Relaxed structures: Pm-3m LuMg(100) on Cmcm TaB(111)

6 cells of LuMg(100) on 4 of TaB(111), with [010] along [3-1-2]; the film is strained by +1.0% and −2.4% in the plane and +0.9% along its normal. The learned potential PET-MAD placed the film on the substrate, for up to three pairs of terminations. DFT then relaxed up to 6 Å on each side of the interface, with the rest of the substrate held and the rest of the film rigid, and the same atoms of each slab alone.

The interface (48 B, 24 Lu, 24 Mg and 48 Ta atoms), relaxed in r2SCAN+rVV10:
144
Lattice="-5.7217 4.4779 0 -6.7274 -8.9559 0 0 0 40.32" pbc="T T F"
B -10.04 -5.07 6.8
B -5.497 -5.07 6.8
B -6.676 -0.592 6.8
B -2.133 -0.592 6.8
Ta -12.318 -4.447 6.942
Ta -7.776 -4.447 6.942
Ta -8.954 0.031 6.942
Ta -4.412 0.031 6.942
Ta -8.858 -7.151 7.387
B -6.586 -6.426 7.375
Ta -10.037 -2.673 7.387
Ta -5.495 -2.673 7.387
B -7.765 -1.948 7.375
B -3.223 -1.948 7.375
Ta -6.674 1.805 7.387
B -4.402 2.53 7.375
B -7.693 -5.711 8.906
B -8.872 -1.233 8.906
B -4.329 -1.233 8.906
B -5.508 3.244 8.906
Ta -9.964 -5.001 9.118
Ta -5.421 -5.001 9.118
Ta -6.6 -0.523 9.118
Ta -2.058 -0.523 9.118
Ta -6.517 -7.724 9.527
Ta -7.696 -3.246 9.527
Ta -3.153 -3.246 9.527
Ta -4.332 1.232 9.527
B -8.79 -7.012 9.724
B -9.969 -2.534 9.724
B -5.426 -2.534 9.724
B -6.605 1.944 9.724
B -9.89 -6.3 11.102
B -5.347 -6.3 11.102
B -6.526 -1.822 11.102
B -1.984 -1.822 11.102
Ta -7.619 -5.583 11.284
Ta -8.798 -1.105 11.284
Ta -4.255 -1.105 11.284
Ta -5.434 3.373 11.284
Ta -9.892 -3.829 11.736
Ta -5.349 -3.829 11.736
Ta -6.528 0.649 11.736
Ta -1.985 0.649 11.736
B -6.441 -7.592 11.924
B -7.62 -3.114 11.924
B -3.078 -3.114 11.924
B -4.256 1.364 11.924
B -7.533 -6.869 13.286
B -8.712 -2.391 13.286
B -4.17 -2.391 13.286
B -5.349 2.087 13.286
Ta -9.805 -6.154 13.473
Ta -5.262 -6.154 13.473
Ta -6.441 -1.676 13.473
Ta -1.899 -1.676 13.473
Ta -12.074 -4.403 13.917
Ta -7.535 -4.405 13.937
Ta -8.725 0.066 13.923
Ta -4.174 0.069 13.905
B -9.806 -3.68 14.124
B -5.27 -3.691 14.129
B -6.451 0.795 14.1
B -1.9 0.8 14.099
B -10.898 -2.97 15.514
B -6.362 -2.974 15.531
B -7.545 1.499 15.479
B -2.994 1.5 15.466
Ta -7.44 -6.739 15.684
Ta -8.63 -2.259 15.713
Ta -4.097 -2.262 15.685
Ta -5.265 2.208 15.662
Ta -9.722 -4.988 16.112
Ta -5.189 -4.988 16.14
Ta -6.378 -0.515 16.067
Ta -1.825 -0.521 16.055
B -11.993 -4.264 16.288
B -7.451 -4.263 16.348
B -8.642 0.215 16.31
B -4.095 0.195 16.253
B -7.393 -8.065 17.735
B -8.558 -3.577 17.792
B -4.012 -3.523 17.766
B -5.218 0.947 17.779
Ta -7.478 1.648 17.835
Ta -2.932 1.612 17.79
Ta -10.845 -2.874 17.93
Ta -6.291 -2.824 17.982
Ta -5.231 3.377 18.218
Ta -7.435 -5.622 18.317
Ta -8.58 -1.055 18.339
Ta -4.022 -0.996 18.279
B -1.749 -0.452 18.304
B -6.286 -0.406 18.262
B -9.653 -4.938 18.447
B -5.075 -4.833 18.441
Lu -3.659 -3.095 20.323
Lu -0.892 0.61 20.326
Lu -8.448 -3.443 20.359
Lu -6.201 -0.486 20.593
Lu -3.66 2.602 20.599
Lu -5.506 -5.672 20.715
Mg -3.496 -0.248 22.214
Mg -6.529 2.291 22.188
Mg -8.019 -5.982 22.512
Mg -10.92 -3.822 22.528
Mg -5.937 -3.058 22.526
Mg -8.657 -0.928 22.468
Lu -3.26 -2.718 24.24
Lu -6.088 -0.39 24.239
Lu -3.932 2.449 24.219
Lu -5.497 -5.684 24.34
Lu -8.406 -3.463 24.341
Lu -1.063 0.284 24.269
Mg -8.07 -6.066 26.144
Mg -10.931 -3.827 26.144
Mg -5.827 -3.081 26.144
Mg -8.688 -0.842 26.144
Mg -3.585 -0.096 26.144
Mg -6.446 2.143 26.144
Lu -5.518 -5.693 28.016
Lu -8.379 -3.454 28.016
Lu -3.276 -2.708 28.016
Lu -6.137 -0.469 28.016
Lu -1.033 0.278 28.016
Lu -3.894 2.517 28.016
Mg -8.069 -6.067 29.844
Mg -10.93 -3.828 29.844
Mg -5.827 -3.082 29.844
Mg -8.688 -0.843 29.844
Mg -3.584 -0.096 29.844
Mg -6.445 2.143 29.844
Lu -5.518 -5.694 31.708
Lu -8.379 -3.455 31.708
Lu -3.276 -2.709 31.708
Lu -6.136 -0.47 31.708
Lu -1.033 0.276 31.708
Lu -3.894 2.515 31.708
Mg -8.071 -6.069 33.628
Mg -10.932 -3.83 33.628
Mg -5.829 -3.084 33.628
Mg -8.69 -0.845 33.628
Mg -3.586 -0.099 33.628
Mg -6.447 2.14 33.628

The strained slab of Pm-3m LuMg(100) alone (24 Lu and 24 Mg atoms), relaxed in r2SCAN+rVV10:
48
Lattice="-5.7217 4.4779 0 -6.7274 -8.9559 0 0 0 26.88" pbc="T T F"
Lu -5.563 -5.692 6.941
Lu -8.424 -3.453 6.941
Lu -3.32 -2.707 6.941
Lu -6.181 -0.468 6.941
Lu -1.078 0.279 6.941
Lu -3.939 2.518 6.941
Mg -8.114 -6.065 8.739
Mg -10.975 -3.826 8.739
Mg -5.872 -3.08 8.739
Mg -8.733 -0.841 8.739
Mg -3.63 -0.095 8.739
Mg -6.49 2.144 8.739
Lu -5.563 -5.692 10.591
Lu -8.424 -3.453 10.591
Lu -3.32 -2.707 10.591
Lu -6.181 -0.468 10.591
Lu -1.078 0.278 10.591
Lu -3.939 2.517 10.591
Mg -8.115 -6.065 12.459
Mg -10.976 -3.826 12.459
Mg -5.872 -3.08 12.459
Mg -8.733 -0.841 12.459
Mg -3.63 -0.095 12.459
Mg -6.491 2.144 12.459
Lu -5.563 -5.692 14.33
Lu -8.424 -3.453 14.33
Lu -3.321 -2.707 14.33
Lu -6.182 -0.468 14.33
Lu -1.078 0.279 14.33
Lu -3.939 2.518 14.33
Mg -8.114 -6.066 16.158
Mg -10.975 -3.827 16.158
Mg -5.872 -3.081 16.158
Mg -8.732 -0.842 16.158
Mg -3.629 -0.095 16.158
Mg -6.49 2.144 16.158
Lu -5.563 -5.694 18.022
Lu -8.424 -3.454 18.022
Lu -3.32 -2.708 18.022
Lu -6.181 -0.469 18.022
Lu -1.078 0.277 18.022
Lu -3.939 2.516 18.022
Mg -8.116 -6.068 19.942
Mg -10.977 -3.829 19.942
Mg -5.874 -3.083 19.942
Mg -8.735 -0.844 19.942
Mg -3.631 -0.098 19.942
Mg -6.492 2.141 19.942

The interface (48 B, 24 Lu, 24 Mg and 48 Ta atoms), relaxed in r2SCAN+rVV10:
144
Lattice="-5.7217 4.4779 0 -6.7274 -8.9559 0 0 0 40.32" pbc="T T F"
B -10.04 -5.07 6.982
B -5.497 -5.07 6.982
B -6.676 -0.592 6.982
B -2.133 -0.592 6.982
Ta -12.318 -4.447 7.124
Ta -7.776 -4.447 7.124
Ta -8.954 0.031 7.124
Ta -4.412 0.031 7.124
Ta -8.858 -7.151 7.569
B -6.586 -6.426 7.557
Ta -10.037 -2.673 7.569
Ta -5.495 -2.673 7.569
B -7.765 -1.948 7.557
B -3.223 -1.948 7.557
Ta -6.674 1.805 7.569
B -4.402 2.53 7.557
B -7.693 -5.711 9.089
B -8.872 -1.233 9.089
B -4.329 -1.233 9.089
B -5.508 3.244 9.089
Ta -9.964 -5.001 9.301
Ta -5.421 -5.001 9.301
Ta -6.6 -0.523 9.301
Ta -2.058 -0.523 9.301
Ta -6.517 -7.724 9.71
Ta -7.696 -3.246 9.71
Ta -3.153 -3.246 9.71
Ta -4.332 1.232 9.71
B -8.79 -7.012 9.906
B -9.969 -2.534 9.906
B -5.426 -2.534 9.906
B -6.605 1.944 9.906
B -9.89 -6.3 11.284
B -5.347 -6.3 11.284
B -6.526 -1.822 11.284
B -1.984 -1.822 11.284
Ta -7.619 -5.583 11.467
Ta -8.798 -1.105 11.467
Ta -4.255 -1.105 11.467
Ta -5.434 3.373 11.467
Ta -9.892 -3.829 11.919
Ta -5.349 -3.829 11.919
Ta -6.528 0.649 11.919
Ta -1.985 0.649 11.919
B -6.441 -7.592 12.106
B -7.62 -3.114 12.106
B -3.078 -3.114 12.106
B -4.256 1.364 12.106
B -7.533 -6.869 13.469
B -8.712 -2.391 13.469
B -4.17 -2.391 13.469
B -5.349 2.087 13.469
Ta -9.805 -6.154 13.656
Ta -5.262 -6.154 13.656
Ta -6.441 -1.676 13.656
Ta -1.899 -1.676 13.656
Ta -12.079 -4.405 14.108
Ta -7.537 -4.408 14.102
Ta -8.712 0.071 14.102
Ta -4.17 0.072 14.105
B -9.807 -3.681 14.299
B -5.266 -3.689 14.297
B -6.443 0.792 14.299
B -1.9 0.793 14.299
B -10.9 -2.972 15.678
B -6.361 -2.974 15.658
B -7.537 1.507 15.67
B -2.99 1.505 15.678
Ta -7.443 -6.734 15.876
Ta -8.634 -2.254 15.865
Ta -4.085 -2.259 15.859
Ta -5.26 2.224 15.866
Ta -9.729 -4.994 16.275
Ta -5.188 -4.981 16.294
Ta -6.366 -0.507 16.294
Ta -1.812 -0.509 16.284
B -11.991 -4.272 16.496
B -7.458 -4.275 16.485
B -8.633 0.206 16.47
B -4.086 0.21 16.484
B -7.365 -8.032 17.944
B -8.547 -3.559 17.896
B -5.186 0.909 17.897
B -4.04 -3.502 17.98
Ta -10.828 -2.84 18.043
Ta -6.307 -2.814 17.988
Ta -7.472 1.605 18.027
Ta -2.916 1.645 18.042
Ta -4.013 -1.075 18.438
Ta -7.381 -5.55 18.538
Ta -8.602 -1.024 18.497
Ta -5.21 3.389 18.501
B -9.627 -4.862 18.558
B -5.097 -4.801 18.592
B -1.724 -0.406 18.588
B -6.276 -0.465 18.658
Mg -5.096 0.925 20.247
Mg -8.259 -3.343 20.298
Mg -7.186 -7.973 20.409
Mg -4.939 -5.861 20.602
Mg -9.806 -5.845 20.647
Mg -1.973 -1.687 20.558
Lu -4.859 -2.884 20.715
Lu -7.625 -0.409 21.471
Lu -7.387 -5.539 22.521
Lu -2.915 0.501 22.492
Lu -5.603 2.835 22.636
Lu -10.272 -3.413 22.704
Mg -4.595 -4.934 23.868
Mg -2.674 -2.349 23.917
Mg -7.459 -2.725 23.96
Mg -5.536 -0.053 24.046
Mg -7.109 -8.093 24.367
Mg -9.843 -5.947 24.401
Lu -7.338 -5.521 26.073
Lu -10.198 -3.282 26.073
Lu -5.095 -2.535 26.073
Lu -7.956 -0.296 26.073
Lu -2.853 0.45 26.073
Lu -5.713 2.689 26.073
Mg -7.028 -8.133 27.944
Mg -9.889 -5.894 27.944
Mg -4.786 -5.148 27.944
Mg -7.647 -2.909 27.944
Mg -2.543 -2.162 27.944
Mg -5.404 0.077 27.944
Lu -7.34 -5.52 29.784
Lu -10.201 -3.281 29.784
Lu -5.098 -2.535 29.784
Lu -7.959 -0.296 29.784
Lu -2.855 0.45 29.784
Lu -5.716 2.689 29.784
Mg -7.027 -8.131 31.623
Mg -9.888 -5.892 31.623
Mg -4.785 -5.146 31.623
Mg -7.646 -2.907 31.623
Mg -2.542 -2.16 31.623
Mg -5.403 0.079 31.623
Lu -7.335 -5.521 33.466
Lu -10.196 -3.282 33.466
Lu -5.093 -2.535 33.466
Lu -7.954 -0.296 33.466
Lu -2.851 0.45 33.466
Lu -5.711 2.689 33.466

The strained slab of Pm-3m LuMg(100) alone (24 Lu and 24 Mg atoms), relaxed in r2SCAN+rVV10:
48
Lattice="-5.7217 4.4779 0 -6.7274 -8.9559 0 0 0 26.88" pbc="T T F"
Mg -7.125 -7.934 6.828
Mg -9.986 -5.695 6.828
Mg -4.882 -4.949 6.828
Mg -7.743 -2.71 6.828
Mg -2.64 -1.963 6.828
Mg -5.501 0.276 6.828
Lu -7.434 -5.322 8.82
Lu -10.295 -3.082 8.82
Lu -5.192 -2.336 8.82
Lu -8.052 -0.097 8.82
Lu -2.949 0.649 8.82
Lu -5.81 2.888 8.82
Mg -7.125 -7.934 10.7
Mg -9.986 -5.695 10.7
Mg -4.882 -4.948 10.7
Mg -7.743 -2.709 10.7
Mg -2.64 -1.963 10.7
Mg -5.501 0.276 10.7
Lu -7.434 -5.321 12.551
Lu -10.295 -3.082 12.551
Lu -5.192 -2.336 12.551
Lu -8.053 -0.097 12.551
Lu -2.949 0.649 12.551
Lu -5.81 2.888 12.551
Mg -7.125 -7.934 14.422
Mg -9.986 -5.695 14.422
Mg -4.883 -4.948 14.422
Mg -7.743 -2.709 14.422
Mg -2.64 -1.963 14.422
Mg -5.501 0.276 14.422
Lu -7.437 -5.321 16.262
Lu -10.298 -3.082 16.262
Lu -5.194 -2.336 16.262
Lu -8.055 -0.097 16.262
Lu -2.952 0.65 16.262
Lu -5.813 2.889 16.262
Mg -7.124 -7.932 18.101
Mg -9.985 -5.693 18.101
Mg -4.881 -4.946 18.101
Mg -7.742 -2.707 18.101
Mg -2.639 -1.961 18.101
Mg -5.5 0.278 18.101
Lu -7.432 -5.322 19.944
Lu -10.293 -3.082 19.944
Lu -5.19 -2.336 19.944
Lu -8.05 -0.097 19.944
Lu -2.947 0.649 19.944
Lu -5.808 2.888 19.944
